Relaxed structures from a DFT study of Cl on O's site in amorphous Ga-Zn oxide (Ga:Zn = 1:1)

They can include metastable forms and reference structures, such as a clean host or a free molecule. Learned potentials proposed many of the starting structures, and made any amorphous part.

A periodic cell (ClGa36O89Zn36, charge +1), relaxed in r2SCAN:
162
Lattice="12.6926 0 0 0 12.6926 0 0 0 12.6926" pbc="T T T"
Ga 10.419 6.113 0
O 4.278 9.449 0.118
Zn 10.66 2.808 0.166
O 5.551 3.096 0.201
O 10.993 7.885 0.166
O 7.661 12.621 0.275
O 1.956 3.482 0.381
O 11.599 4.792 0.43
Ga 7.335 6.852 0.423
O 4.306 12.617 0.503
O 8.673 2.993 0.688
Zn 7.317 10.628 0.7
Ga 1.148 1.891 0.785
Ga 2.503 9.239 0.758
O 8.85 5.922 0.932
O 9.294 10.442 1.151
Ga 8.186 1.319 1.316
O 2.11 11 1.327
O 12.132 2.306 1.384
O 11.913 11.789 1.506
O 3.984 5.481 1.552
O 0.604 8.873 1.623
Ga 5.115 8.876 1.626
O 6.073 7.323 1.664
Ga 3.201 12.376 1.931
Ga 5.742 3.007 2.065
Zn 2.754 4.151 2.054
Ga 10.132 11.725 2.115
O 2.034 1.091 2.209
Ga 0.522 10.667 2.176
O 9.617 0.764 2.316
Zn 12.11 4.25 2.283
Zn 8.668 4.5 2.349
O 3.393 8.429 2.279
O 6.101 10.296 2.302
O 6.653 1.459 2.355
O 6.644 4.55 2.423
Ga 5.368 5.91 2.664
Ga 12.511 7.878 2.94
Zn 11.067 1.846 3.02
O 4.205 3.095 3.108
O 10.383 3.661 3.138
Zn 5.966 12.511 3.087
O 1.242 3.929 3.223
O 12.313 6.019 3.222
O 10.8 8.259 3.374
O 4.11 12.038 3.545
Zn 1.537 2.054 3.833
Ga 2.771 7.946 3.927
Zn 10.387 6.523 4.025
O 7.912 8.699 3.966
O 0.65 10.843 3.962
O 10.298 11.442 3.977
O 7.569 11.768 4.007
O 8.756 5.534 4.07
Ga 6.775 10.067 4.101
O 12.461 1.338 4.333
Ga 1.108 5.482 4.339
O 5.525 6.722 4.266
Zn 9.683 9.417 4.281
O 2.861 6.139 4.356
O 0.949 7.921 4.383
Zn 7.429 6.904 4.579
Zn 12.083 12.05 4.597
Ga 4.219 3.024 4.917
Zn 9.955 4.146 4.996
O 3.054 9.325 5.088
Ga 3.859 10.973 5.107
Cl 5.999 1.586 5.166
Ga 8.907 11.918 5.254
Zn 1.114 9.645 5.439
O 2.673 2.219 5.495
O 5.628 10.508 5.511
Zn 4.336 6.321 5.713
O 0.651 4.656 5.882
O 10.578 5.903 5.963
O 9.223 10.232 5.989
O 10.647 2.734 6.074
O 4.582 4.375 6.074
Ga 12.122 1.681 6.16
O 2.711 11.662 6.421
O 11.817 12.534 6.446
O 7.726 7.042 6.491
O 8.571 0.34 6.709
Zn 2.34 0.834 6.911
Zn 1.838 3.62 6.9
O 12.582 9.652 6.93
Zn 12.082 5.472 7.065
Ga 9.312 6.5 7.141
Ga 6.835 1.428 7.27
O 4.637 7.338 7.292
O 0.734 2.032 7.418
Zn 6.081 10.797 7.434
Zn 9.67 1.947 7.493
O 7.962 2.842 7.525
Ga 9.351 9.606 7.68
Ga 12.187 11.319 7.753
Ga 4.679 4.099 7.896
Zn 6.46 7.136 7.863
O 0.538 6.675 8.082
O 9.93 7.956 8.148
O 6.14 12.665 8.097
O 5.411 2.436 8.211
Ga 0.49 8.457 8.233
Ga 2.829 11.118 8.347
O 2.949 4.001 8.416
O 4.518 10.225 8.384
O 7.767 10.287 8.432
O 8.922 5.318 8.505
Ga 3.909 8.474 8.525
O 2.194 9.186 8.533
O 10.493 10.933 8.516
Zn 8.681 12.058 8.47
O 3.176 0.327 8.629
O 11.515 4.503 8.735
O 5.965 5.158 8.699
O 10.914 1.35 8.84
Ga 7.499 4.133 8.756
O 0.914 11.502 8.924
Zn 12.342 2.703 9.126
Ga 4.82 0.955 9.181
Zn 0.233 5.572 9.639
O 7.155 7.648 9.65
Ga 9.987 4.49 9.924
Zn 9.127 7.444 9.924
O 12.555 8.918 9.922
O 8.532 0.387 10.072
O 4.168 7.633 10.13
Zn 11.028 10.158 10.247
Ga 2.724 3.641 10.265
O 0.884 3.683 10.322
Zn 7.307 9.466 10.317
O 8.188 3.658 10.37
Zn 5.663 6.458 10.367
Ga 10.085 1.33 10.488
Zn 2.218 0.408 10.58
Ga 1.223 10.235 10.555
O 2.836 11.226 10.636
O 3.419 1.993 10.668
O 5.641 0.678 10.784
O 9.428 9.312 10.815
O 10.693 3.058 10.92
O 10.1 6.078 10.881
O 3.56 5.095 11.015
Zn 2.639 6.941 10.992
Ga 7.188 12.533 11.206
O 0.819 6.313 11.328
O 6.517 10.798 11.437
O 12.358 10.887 11.476
Zn 12.634 8.015 11.825
O 1.756 8.8 11.812
Zn 4.469 11.096 11.801
O 6.443 5.66 11.985
O 0.943 0.732 12.055
O 10.596 0.653 12.106
Zn 7.389 3.845 12.108
Zn 4.606 1.549 12.211
Zn 0.613 4.541 12.166
Ga 12.121 12.419 12.406
Zn 4.625 4.852 12.556
O 7.779 8.557 12.674
Ga 9.563 9.049 12.666

A periodic cell (ClGa36O89Zn36, charge +1), relaxed in HSE06:
162
Lattice="12.6926 0 0 0 12.6926 0 0 0 12.6926" pbc="T T T"
O 4.27 9.44 0.12
Zn 10.658 2.808 0.162
O 5.553 3.096 0.204
O 10.983 7.885 0.159
O 7.658 12.629 0.267
O 1.94 3.476 0.392
O 11.597 4.798 0.431
Ga 7.335 6.851 0.425
O 4.279 12.621 0.476
O 8.672 2.986 0.689
Zn 7.308 10.641 0.708
Ga 1.143 1.885 0.793
Ga 2.498 9.243 0.762
O 8.848 5.921 0.923
O 9.291 10.445 1.147
Ga 8.184 1.318 1.315
O 12.131 2.307 1.384
O 2.124 10.992 1.364
O 11.911 11.777 1.498
O 3.994 5.461 1.56
O 0.596 8.88 1.634
Ga 5.106 8.86 1.619
O 6.068 7.314 1.658
Ga 3.213 12.382 1.929
Ga 5.746 3.015 2.062
Zn 2.758 4.133 2.054
Ga 10.133 11.726 2.104
O 2.042 1.092 2.209
Ga 0.523 10.669 2.182
O 9.615 0.76 2.306
Zn 12.112 4.255 2.282
O 3.385 8.408 2.262
O 6.091 10.265 2.299
O 6.654 1.471 2.351
O 6.649 4.548 2.423
Zn 8.673 4.51 2.354
Ga 5.374 5.903 2.66
Ga 12.505 7.882 2.944
Zn 11.063 1.85 3.013
O 4.217 3.089 3.114
O 10.39 3.666 3.142
O 1.246 3.925 3.231
O 12.331 6.022 3.226
Zn 5.969 12.581 3.19
O 10.802 8.25 3.393
O 4.117 12.065 3.553
Zn 1.534 2.044 3.837
Ga 2.755 7.955 3.909
Zn 10.409 6.513 4.045
O 7.897 8.708 3.986
O 0.621 10.848 3.963
O 10.274 11.447 3.966
O 7.551 11.766 4.029
O 8.768 5.535 4.074
Ga 6.753 10.066 4.086
O 12.456 1.334 4.336
Ga 1.117 5.477 4.337
O 5.533 6.696 4.264
Zn 9.668 9.421 4.262
O 2.852 6.16 4.354
O 0.945 7.935 4.376
Zn 7.433 6.9 4.583
Zn 12.055 12.052 4.596
Ga 4.221 3.026 4.918
Zn 9.952 4.137 4.999
Cl 6.093 1.702 5.148
O 3.05 9.34 5.051
Ga 3.855 10.979 5.105
Ga 8.897 11.905 5.261
Zn 1.109 9.648 5.426
O 2.692 2.202 5.494
O 5.618 10.512 5.501
Zn 4.332 6.324 5.706
O 0.677 4.676 5.891
O 10.578 5.889 5.975
O 9.244 10.233 5.989
O 10.649 2.717 6.069
O 4.547 4.376 6.08
Ga 12.123 1.67 6.16
O 2.722 11.657 6.427
O 7.734 7.023 6.494
O 11.83 12.528 6.452
O 8.568 0.333 6.708
Zn 2.342 0.824 6.92
Zn 1.852 3.61 6.894
O 12.592 9.644 6.932
Zn 12.095 5.478 7.066
Ga 9.314 6.493 7.145
Ga 6.832 1.43 7.273
O 4.642 7.344 7.287
O 0.735 2.033 7.406
Zn 6.071 10.798 7.432
Zn 9.667 1.942 7.483
O 7.958 2.828 7.558
Ga 9.352 9.604 7.674
Ga 12.194 11.305 7.747
Ga 4.677 4.097 7.895
Zn 6.462 7.13 7.855
O 0.533 6.683 8.093
O 9.917 7.955 8.143
O 6.12 12.671 8.072
O 5.392 2.428 8.185
Ga 0.502 8.46 8.236
O 2.953 4 8.421
O 4.516 10.217 8.389
O 7.773 10.291 8.42
Ga 2.83 11.11 8.352
O 8.925 5.312 8.504
Ga 3.911 8.468 8.524
O 2.203 9.179 8.522
O 10.5 10.922 8.509
Zn 8.702 12.053 8.47
O 3.178 0.315 8.636
O 11.51 4.508 8.741
O 5.965 5.145 8.697
O 10.907 1.356 8.841
Ga 7.503 4.138 8.763
O 0.916 11.484 8.917
Zn 12.334 2.712 9.119
Ga 4.817 0.954 9.17
Zn 0.232 5.572 9.64
O 7.155 7.655 9.644
Ga 9.985 4.494 9.929
Zn 9.127 7.446 9.923
O 12.563 8.921 9.921
O 8.538 0.377 10.074
O 4.163 7.62 10.12
Zn 11.029 10.151 10.241
Ga 2.721 3.639 10.263
O 0.884 3.684 10.32
Zn 7.319 9.477 10.309
O 8.186 3.676 10.375
Zn 5.676 6.47 10.365
Ga 10.084 1.329 10.486
Zn 2.229 0.403 10.599
Ga 1.216 10.237 10.557
O 2.827 11.219 10.634
O 3.415 1.993 10.663
O 5.663 0.707 10.761
O 9.428 9.312 10.82
O 10.679 3.056 10.917
O 10.092 6.077 10.884
O 3.541 5.086 11.032
Zn 2.641 6.935 11.001
Ga 7.187 12.538 11.203
O 0.815 6.315 11.329
O 6.517 10.807 11.432
O 12.354 10.894 11.465
Zn 12.635 8.015 11.825
O 1.75 8.81 11.822
Zn 4.463 11.082 11.805
O 6.439 5.668 11.987
O 0.942 0.724 12.07
O 10.606 0.654 12.094
Zn 7.391 3.849 12.114
Zn 4.62 1.552 12.194
Zn 0.616 4.544 12.165
Ga 12.121 12.417 12.403
Zn 4.631 4.852 12.555
Ga 10.418 6.114 12.691
O 7.781 8.55 12.675
Ga 9.555 9.048 12.668

A periodic cell (ClGa36O89Zn36, charge -1), relaxed in r2SCAN:
162
Lattice="12.6926 0 0 0 12.6926 0 0 0 12.6926" pbc="T T T"
Zn 10.637 2.74 0.136
O 10.985 7.854 0.14
O 7.78 8.52 0.056
O 4.27 9.404 0.107
O 5.542 3.065 0.252
O 7.686 12.585 0.303
O 1.962 3.455 0.442
O 11.6 4.78 0.409
Ga 7.326 6.811 0.476
O 4.285 12.601 0.451
O 8.657 2.939 0.716
Zn 7.314 10.603 0.743
Ga 1.139 1.862 0.805
Ga 2.489 9.23 0.756
O 8.843 5.857 0.9
O 9.309 10.424 1.159
Ga 8.165 1.282 1.382
O 12.111 2.269 1.357
O 2.167 10.996 1.354
O 11.945 11.782 1.486
O 3.971 5.372 1.625
Ga 5.091 8.836 1.626
O 0.593 8.92 1.625
O 6.031 7.28 1.688
Ga 3.248 12.395 1.931
Ga 5.755 2.996 2.148
Ga 10.175 11.699 2.107
O 2.061 1.092 2.232
Zn 2.837 3.973 2.166
Zn 12.167 4.252 2.246
Ga 0.569 10.706 2.202
O 9.665 0.739 2.281
O 6.558 1.376 2.301
O 6.659 4.566 2.329
O 3.363 8.402 2.268
O 6.065 10.252 2.299
Zn 8.685 4.46 2.377
Ga 5.357 5.857 2.701
Ga 12.51 7.903 2.941
Zn 11.034 1.906 3.04
O 10.486 3.759 3.125
O 1.251 3.847 3.238
O 12.423 6.036 3.213
O 4.33 3.028 3.33
O 10.775 8.196 3.332
Zn 5.979 12.612 3.334
O 4.123 12.113 3.59
Zn 1.578 1.99 3.919
Ga 2.705 7.988 3.925
O 8.779 5.608 3.997
Zn 10.488 6.423 4.042
O 7.886 8.686 3.95
O 0.762 11.004 3.965
O 10.361 11.388 3.956
O 7.59 11.756 3.993
Ga 6.774 10.065 4.066
Ga 1.137 5.384 4.335
O 2.799 6.199 4.347
O 5.526 6.632 4.311
Zn 9.686 9.308 4.319
O 12.418 1.404 4.376
O 0.908 8.107 4.379
Cl 8.053 2.526 4.543
Zn 7.436 6.879 4.559
Zn 12.095 12.121 4.595
Zn 9.775 4.048 4.991
O 3.096 9.339 5.079
Ga 3.841 10.999 5.108
Ga 4.505 2.685 5.175
Ga 8.978 11.881 5.21
O 2.724 2.089 5.525
Zn 1.155 9.774 5.451
O 5.625 10.56 5.466
Zn 4.275 6.237 5.698
O 0.696 4.628 5.902
O 10.55 5.91 5.982
O 9.212 10.178 5.968
Ga 12.124 1.725 6.243
O 4.26 4.328 6.174
O 10.77 2.923 6.254
O 7.682 6.986 6.475
O 2.692 11.613 6.456
O 12.005 12.547 6.467
O 8.804 0.267 6.625
Ga 6.251 1.82 6.779
Zn 1.981 3.594 6.832
O 12.632 9.658 6.934
Zn 2.287 0.792 6.958
Zn 12.034 5.336 7.048
Ga 9.282 6.519 7.15
Zn 9.508 1.963 7.322
O 4.595 7.313 7.272
Zn 6.014 10.851 7.364
O 0.781 2.07 7.471
O 7.726 2.712 7.541
Ga 9.334 9.759 7.729
O 6.107 0.176 7.807
Zn 6.431 7.12 7.844
Ga 12.21 11.304 7.776
Ga 4.522 4.274 8.005
O 0.486 6.645 8.048
O 9.801 8.024 8.149
Ga 0.488 8.421 8.211
O 5.234 2.595 8.318
Zn 8.082 12.397 8.306
O 8.875 5.231 8.438
O 4.535 10.21 8.391
O 7.692 10.415 8.412
Ga 2.839 11.1 8.392
O 2.795 4.16 8.527
Ga 3.91 8.449 8.524
O 10.576 10.902 8.548
O 3.217 0.299 8.647
O 2.197 9.157 8.567
O 10.842 1.433 8.744
Ga 7.408 4.067 8.728
O 5.937 5.218 8.718
O 11.496 4.527 8.789
O 0.941 11.487 8.958
Ga 4.856 0.994 9.139
Zn 12.302 2.718 9.102
Zn 0.25 5.551 9.625
O 7.131 7.699 9.631
Ga 9.912 4.472 9.901
Zn 9.104 7.478 9.928
O 12.556 8.876 9.913
O 8.49 0.344 10.063
O 4.165 7.6 10.126
Ga 2.663 3.617 10.328
Zn 7.299 9.528 10.25
Zn 11.024 10.136 10.257
Ga 10.067 1.28 10.391
O 0.822 3.621 10.401
O 8.089 3.694 10.374
Zn 5.709 6.493 10.402
Ga 1.227 10.189 10.541
Zn 2.259 0.375 10.608
O 2.852 11.179 10.636
O 5.65 0.623 10.733
O 3.407 1.983 10.698
O 9.398 9.322 10.837
O 10.575 3.029 10.911
O 10.029 6.069 10.859
Zn 2.644 6.904 11.002
O 3.514 5.063 11.093
Ga 7.202 12.513 11.25
O 0.819 6.286 11.322
O 6.516 10.777 11.465
O 12.378 10.832 11.488
Zn 12.624 7.984 11.796
O 1.754 8.766 11.816
Zn 4.477 11.06 11.806
O 10.622 0.602 12.005
O 6.409 5.659 12.015
O 0.978 0.683 12.083
Zn 4.642 1.539 12.193
Zn 7.377 3.828 12.15
Zn 0.628 4.522 12.199
Ga 12.136 12.389 12.376
Zn 4.616 4.816 12.601
Ga 10.403 6.079 12.662
Ga 9.551 9.022 12.68

A periodic cell (ClGa36O89Zn36, charge -1), relaxed in HSE06:
162
Lattice="12.6926 0 0 0 12.6926 0 0 0 12.6926" pbc="T T T"
Zn 10.634 2.739 0.134
O 10.977 7.853 0.135
O 7.786 8.507 0.051
O 4.264 9.405 0.109
O 5.544 3.062 0.253
O 7.678 12.597 0.301
O 11.603 4.787 0.409
O 4.264 12.609 0.444
O 1.944 3.452 0.459
Ga 7.329 6.804 0.468
O 8.655 2.932 0.713
Zn 7.31 10.615 0.747
Ga 1.133 1.858 0.819
Ga 2.49 9.237 0.763
O 8.843 5.853 0.889
O 9.307 10.426 1.151
Ga 8.16 1.285 1.385
O 12.107 2.269 1.361
O 2.179 10.989 1.394
O 11.94 11.77 1.476
O 3.981 5.357 1.628
Ga 5.089 8.82 1.614
O 0.59 8.921 1.633
O 6.028 7.269 1.669
Ga 3.258 12.401 1.94
Ga 5.755 3.003 2.143
Ga 10.173 11.702 2.095
O 2.063 1.091 2.238
Zn 2.836 3.968 2.17
Zn 12.165 4.255 2.248
Ga 0.564 10.705 2.201
O 9.66 0.737 2.275
O 6.561 1.39 2.31
O 6.66 4.565 2.332
O 3.362 8.381 2.252
O 6.062 10.223 2.289
Zn 8.687 4.473 2.383
Ga 5.364 5.856 2.693
Ga 12.512 7.901 2.942
Zn 11.03 1.908 3.039
O 10.486 3.759 3.129
O 1.252 3.854 3.25
O 12.43 6.037 3.213
O 4.336 3.018 3.325
Zn 5.982 0.01 3.44
O 10.79 8.197 3.356
O 4.133 12.132 3.601
Zn 1.57 1.994 3.925
Ga 2.712 7.984 3.911
O 10.334 11.395 3.944
O 8.788 5.619 3.997
O 7.874 8.707 3.967
O 0.714 10.98 3.965
O 7.565 11.765 4.024
Zn 10.499 6.426 4.056
Ga 6.751 10.076 4.051
Ga 1.145 5.395 4.335
O 2.805 6.205 4.349
O 5.531 6.635 4.294
Zn 9.672 9.325 4.296
O 12.414 1.392 4.38
O 0.919 8.084 4.37
Cl 8.04 2.537 4.553
Zn 7.438 6.889 4.559
Zn 12.07 12.115 4.597
Zn 9.776 4.046 4.991
O 3.085 9.355 5.04
Ga 3.837 11.004 5.106
Ga 4.504 2.693 5.169
Ga 8.967 11.872 5.218
Zn 1.144 9.75 5.433
O 2.728 2.098 5.533
O 5.611 10.554 5.461
Zn 4.292 6.237 5.692
O 0.714 4.662 5.911
O 10.549 5.905 5.991
O 9.234 10.181 5.969
Ga 12.12 1.707 6.244
O 10.77 2.9 6.24
O 4.303 4.329 6.167
O 7.684 6.969 6.476
O 2.707 11.616 6.46
O 12.002 12.535 6.47
O 8.799 0.262 6.624
Ga 6.259 1.815 6.781
Zn 1.967 3.589 6.834
O 12.645 9.645 6.935
Zn 2.3 0.792 6.964
Zn 12.046 5.365 7.052
Ga 9.28 6.514 7.15
Zn 9.504 1.96 7.314
O 4.602 7.321 7.27
Zn 6.006 10.845 7.361
O 0.774 2.064 7.463
O 7.721 2.711 7.546
Ga 9.338 9.756 7.723
O 6.112 0.168 7.8
Zn 6.434 7.112 7.841
Ga 12.218 11.288 7.768
Ga 4.536 4.253 7.992
O 0.487 6.656 8.066
O 9.79 8.021 8.143
Ga 0.503 8.427 8.221
O 5.229 2.574 8.307
Zn 8.083 12.389 8.31
O 8.877 5.233 8.44
O 4.531 10.206 8.393
O 7.698 10.411 8.402
Ga 2.839 11.095 8.391
O 2.815 4.144 8.516
Ga 3.913 8.446 8.525
O 10.587 10.886 8.539
O 2.208 9.154 8.562
O 3.226 0.29 8.652
O 10.831 1.442 8.749
Ga 7.417 4.07 8.726
O 5.938 5.202 8.717
O 11.489 4.535 8.789
O 0.946 11.472 8.947
Ga 4.867 0.974 9.125
Zn 12.29 2.729 9.093
Zn 0.242 5.553 9.632
O 7.13 7.7 9.628
Ga 9.911 4.477 9.904
Zn 9.103 7.477 9.924
O 12.567 8.883 9.917
O 8.486 0.346 10.068
O 4.162 7.589 10.118
Zn 7.312 9.534 10.247
Ga 2.664 3.618 10.315
Zn 11.027 10.135 10.252
Ga 10.059 1.287 10.39
O 0.826 3.632 10.39
O 8.092 3.7 10.369
Zn 5.714 6.492 10.394
Ga 1.225 10.197 10.545
Zn 2.269 0.374 10.627
O 2.844 11.18 10.64
O 5.652 0.627 10.724
O 3.393 1.988 10.704
O 9.403 9.32 10.839
O 10.567 3.031 10.909
O 10.025 6.068 10.862
Zn 2.647 6.902 11.01
O 3.499 5.056 11.102
O 0.817 6.293 11.325
Ga 7.198 12.518 11.252
O 6.521 10.784 11.463
O 12.377 10.845 11.477
Zn 12.63 7.99 11.802
O 1.751 8.781 11.828
Zn 4.474 11.06 11.815
O 10.629 0.605 11.992
O 6.408 5.658 12.01
O 0.975 0.682 12.099
Zn 7.38 3.826 12.147
Zn 4.641 1.543 12.181
Zn 0.634 4.525 12.195
Ga 12.135 12.392 12.372
Zn 4.62 4.812 12.598
Ga 10.404 6.079 12.661
Ga 9.546 9.02 12.679
